Relaxed structures: P4/mbm Ta3B2(110) on Im-3m W(110)

1 cell of Ta3B2(110) on 4 of W(110), with [001] along [001]; the film is strained by +2.4% and −3.7% in the plane and +0.4% along its normal. The learned potential PET-MAD placed the film on the substrate, for up to three pairs of terminations. DFT then relaxed up to 6 Å on each side of the interface, with the rest of the substrate held and the rest of the film rigid, and the same atoms of each slab alone.

The interface (12 B, 18 Ta and 24 W atoms), relaxed in r2SCAN+rVV10:
54
Lattice="1.8238 2.5792 0 -7.295 5.1584 0 0 0 38.4" pbc="T T F"
W -1.823 1.292 6.88
W 0.913 1.292 6.88
W -5.47 3.871 6.88
W -2.735 3.872 6.88
W 0.001 0.001 9.031
W -3.646 2.58 9.031
W -0.911 2.58 9.031
W -4.558 5.16 9.031
W -1.824 1.29 11.259
W 0.912 1.29 11.259
W -5.471 3.869 11.259
W -2.736 3.869 11.259
W -0.016 0.012 13.497
W -3.63 2.567 13.497
W -0.911 2.579 13.517
W -4.559 5.159 13.455
W -5.47 3.869 15.596
W 0.869 1.32 15.734
W -2.691 3.838 15.734
W -1.822 1.289 15.827
W -4.557 5.158 17.712
W -3.692 2.611 17.94
W -7.246 5.125 17.941
W -0.909 2.578 18.497
B -5.468 3.868 19.333
B -1.04 0.736 20.017
B -2.602 1.841 20.017
Ta -3.222 4.214 20.169
Ta -5.891 6.101 20.17
B -5.468 3.868 21.141
Ta -0.909 2.578 21.62
Ta -0.01 0.009 22.329
Ta -3.631 2.569 22.329
Ta -4.556 5.157 22.972
B -1.82 1.289 23.527
Ta 0.376 1.67 24.503
B -4.665 3.3 24.517
Ta -2.193 3.486 24.503
B -6.271 4.436 24.517
B -1.82 1.288 25.464
Ta -4.556 5.158 26.069
Ta -3.644 2.578 26.703
Ta -7.291 5.158 26.703
Ta -0.909 2.578 27.313
B -3.645 6.445 27.93
B -1.014 0.717 28.896
Ta -3.257 4.237 28.886
B -0.804 4.436 28.895
Ta -5.854 6.075 28.887
B -5.467 3.867 29.827
Ta -0.908 2.577 30.35
Ta -1.827 5.16 31.164
Ta -5.464 7.732 31.166
Ta -4.557 5.16 31.553

The strained slab of P4/mbm Ta3B2(110) alone (12 B and 18 Ta atoms), relaxed in r2SCAN+rVV10:
30
Lattice="1.8238 2.5792 0 -7.295 5.1584 0 0 0 25.6" pbc="T T F"
B -5.462 3.867 6.717
Ta -3.279 4.258 7.38
Ta -5.821 6.055 7.38
B -1.005 0.715 7.534
B -2.625 1.861 7.534
B -5.462 3.867 8.476
Ta -0.903 2.577 8.887
Ta -3.648 2.584 9.606
Ta -7.276 5.15 9.606
Ta -4.55 5.157 10.255
B -1.815 1.288 10.833
Ta 0.381 1.669 11.795
B -4.657 3.297 11.81
Ta -2.187 3.485 11.795
B -6.268 4.437 11.81
B -1.815 1.288 12.755
Ta -4.551 5.157 13.361
Ta -3.639 2.577 13.995
Ta -7.286 5.157 13.995
Ta -0.903 2.577 14.605
B -5.463 3.865 15.222
B -1.008 0.716 16.187
B -2.622 1.856 16.187
Ta -3.251 4.236 16.178
Ta -5.848 6.074 16.178
B -5.462 3.866 17.118
Ta -0.902 2.576 17.642
Ta -3.645 2.58 18.456
Ta -7.282 5.152 18.458
Ta -4.552 5.159 18.845

The interface (12 B, 18 Ta and 24 W atoms), relaxed in r2SCAN+rVV10:
54
Lattice="1.8238 2.5792 0 -7.295 5.1584 0 0 0 38.4" pbc="T T F"
W -1.823 1.292 6.677
W 0.913 1.292 6.677
W -5.47 3.871 6.677
W -2.735 3.872 6.677
W 0.001 0.001 8.828
W -3.646 2.58 8.828
W -0.911 2.58 8.828
W -4.558 5.16 8.828
W -1.824 1.29 11.056
W 0.912 1.29 11.056
W -5.471 3.869 11.056
W -2.736 3.869 11.056
W -0.004 0.003 13.293
W -3.643 2.577 13.293
W -0.912 2.58 13.3
W -4.559 5.159 13.281
W -1.824 1.29 15.546
W 0.894 1.303 15.528
W -5.471 3.87 15.499
W -2.718 3.857 15.528
W -4.559 5.16 17.632
W -0.044 0.032 17.777
W -3.604 2.55 17.777
W -0.912 2.581 17.846
Ta -5.471 3.871 19.815
Ta -2.774 3.898 20.067
Ta -6.344 6.422 20.067
Ta -1.824 1.291 20.562
B -4.559 5.16 21.515
B -0.143 2.037 22.224
B -1.681 3.125 22.224
Ta -4.139 2.929 22.351
Ta -6.803 4.812 22.351
B -4.559 5.161 23.321
Ta -1.824 1.291 23.828
Ta 0.9 1.3 24.515
Ta -2.723 3.862 24.515
Ta -5.471 3.871 25.143
B -0.911 2.581 25.75
Ta -0.529 0.377 26.7
Ta -3.118 2.206 26.7
B -3.768 4.604 26.699
B -5.351 5.718 26.7
B -0.912 2.582 27.65
Ta -5.471 3.872 28.239
Ta -2.753 3.884 28.889
Ta -6.365 6.439 28.891
Ta -1.825 1.291 29.583
B -4.558 5.159 30.029
B -0.1 2.006 30.935
B -1.726 3.155 30.933
Ta -4.197 2.97 31.127
Ta -6.745 4.771 31.129
B -4.555 5.161 31.758

The strained slab of P4/mbm Ta3B2(110) alone (12 B and 18 Ta atoms), relaxed in r2SCAN+rVV10:
30
Lattice="1.8238 2.5792 0 -7.295 5.1584 0 0 0 25.6" pbc="T T F"
Ta -5.47 3.875 6.739
Ta -2.766 3.897 7.151
Ta -6.35 6.431 7.151
Ta -1.823 1.295 7.94
B -4.558 5.164 8.471
B -0.096 2.008 9.385
Ta -4.172 2.957 9.401
B -1.726 3.161 9.385
Ta -6.768 4.792 9.401
B -4.558 5.164 10.371
Ta -1.823 1.295 10.959
Ta 0.912 1.296 11.597
Ta -2.733 3.873 11.596
Ta -5.47 3.875 12.235
B -0.91 2.584 12.841
Ta -0.528 0.381 13.791
Ta -3.117 2.209 13.791
B -3.767 4.607 13.791
B -5.35 5.722 13.791
B -0.911 2.585 14.742
Ta -5.47 3.876 15.331
Ta -2.752 3.887 15.98
Ta -6.364 6.442 15.983
Ta -1.824 1.295 16.674
B -4.557 5.163 17.12
B -0.099 2.01 18.026
B -1.725 3.158 18.024
Ta -4.196 2.973 18.219
Ta -6.744 4.774 18.221
B -4.554 5.165 18.849
